Relaxed structures: GaAs0.5Sb0.5/In0.0625Al0.9375As on In0.0625Al0.9375As(001)

Each layer is strained to the substrate's lattice, and an alloy is one quasirandom cell.

Bulk GaAs0.5Sb0.5, strained in its (001) plane (8 As, 16 Ga and 8 Sb atoms), relaxed in r2SCAN+rVV10:
32
Lattice="8.0497 0 0 0 8.0497 0 0 0 12.0789" pbc="T T T"
Ga 7.944 3.918 0.75
Ga 8.043 0.083 0.86
Ga 4.148 4.027 0.864
Ga 4.021 0.005 0.97
As 1.973 0.04 2.322
As 6.067 0.027 2.319
Sb 1.986 4.007 2.303
As 6.083 3.991 2.322
Ga 6.127 6.039 3.681
Ga 6.048 2.003 3.777
Ga 1.903 6.146 3.776
Ga 2.01 1.925 3.865
As 4.057 1.966 5.226
As 8.025 1.983 5.231
Sb 4.045 6.063 5.245
As 8.009 6.077 5.228
Ga 8.044 4.029 6.58
Ga 7.968 0.007 6.691
Ga 4.022 3.902 6.684
Ga 4.131 0.105 6.796
As 6.084 0.052 8.241
Sb 6.067 3.997 8.249
Sb 1.991 0.035 8.27
Sb 1.974 3.979 8.254
Ga 6.039 6.157 9.69
Ga 6.134 1.915 9.815
Ga 2.023 6.027 9.815
Ga 1.893 2.011 9.939
Sb 4.052 1.981 11.379
As 7.998 1.965 11.386
Sb 4.072 6.076 11.375
Sb 8.014 6.06 11.359

A superlattice of the two layers (22 Al, 38 As, 24 Ga, 2 In and 10 Sb atoms), relaxed in r2SCAN:
96
Lattice="8.0497 0 0 0 8.0497 0 0 0 35.2032" pbc="T T T"
Ga 8.045 0.021 0.815
Ga 4.106 4.029 0.832
Ga 7.983 4 0.756
Ga 4.028 0 0.858
As 1.992 0.021 2.265
As 6.054 0.013 2.258
Sb 1.993 4.016 2.328
As 6.07 4.008 2.271
Ga 6.047 2.003 3.717
Ga 6.1 6.041 3.653
Ga 2.009 1.901 3.833
Ga 1.918 6.162 3.771
As 4.063 1.96 5.197
As 8.017 1.976 5.199
As 7.999 6.08 5.196
Sb 4.047 6.066 5.251
Ga 8.043 4.028 6.558
Ga 7.964 0.004 6.671
Ga 4.024 3.892 6.675
Ga 4.136 0.111 6.791
As 6.089 0.05 8.234
Sb 1.971 3.977 8.247
Sb 6.071 3.995 8.245
Sb 1.986 0.037 8.258
Ga 6.041 6.161 9.692
Ga 6.141 1.907 9.813
Ga 2.019 6.03 9.814
Ga 1.89 2.007 9.938
Sb 4.055 1.966 11.379
As 7.998 1.956 11.396
Sb 4.072 6.092 11.379
Sb 8.013 6.065 11.375
Ga 7.937 3.911 12.838
Ga 4.162 4.025 12.918
Ga 8.047 0.085 12.978
Ga 4.02 0.008 13.086
Sb 2.006 3.995 14.348
As 6.068 3.985 14.41
As 1.974 0.044 14.461
As 6.069 0.029 14.451
Ga 6.121 6.019 15.795
Ga 6.03 2.019 15.909
Ga 1.913 6.098 15.856
Ga 2.035 1.969 15.978
As 8.04 2.094 17.32
As 8.028 5.951 17.311
As 4.048 1.997 17.409
Sb 4.034 6.047 17.356
Al 8.048 4.019 18.821
In 8.028 8.048 18.848
Al 4.044 0.084 18.932
Al 4.025 3.936 18.903
As 1.99 4.01 20.294
As 6.057 4.011 20.298
As 2.085 0.014 20.385
As 5.961 0.015 20.424
Al 2.024 6.02 21.74
Al 2.004 2.03 21.768
Al 6.044 2.039 21.782
Al 6.025 6.013 21.753
As 0.002 2.018 23.196
As 4.021 2.028 23.179
As 0.003 6.035 23.159
As 4.021 6.024 23.175
Al 4.023 0.001 24.587
Al 0.001 4.034 24.601
Al 4.022 4.027 24.59
Al -0.001 8.043 24.598
As 2.025 4.029 26.001
As 6.023 4.029 26.001
As 2.015 8.049 26.02
As 6.033 8.049 26.02
Al 2.028 2.029 27.424
Al 6.019 2.027 27.427
Al 2.029 6.025 27.427
Al 6.019 6.026 27.43
As 0.001 2.112 28.794
As 0.001 5.942 28.796
As 4.021 2.015 28.878
As 4.021 6.037 28.877
In 0.012 0.003 30.312
Al -0.001 4.027 30.312
Al 4.024 4.029 30.308
Al 4.016 8.048 30.301
As 2.015 4.03 31.743
As 6.033 4.03 31.74
As 2.119 8.048 31.838
As 5.934 8.048 31.798
Al 2.041 2.035 33.195
Al 6.007 2.016 33.167
Al 2.03 6.017 33.21
Al 6.021 6.038 33.182
As 8.035 1.997 34.546
As 4.038 2.021 34.63
As 4.04 6.033 34.63
As 8.037 6.049 34.588
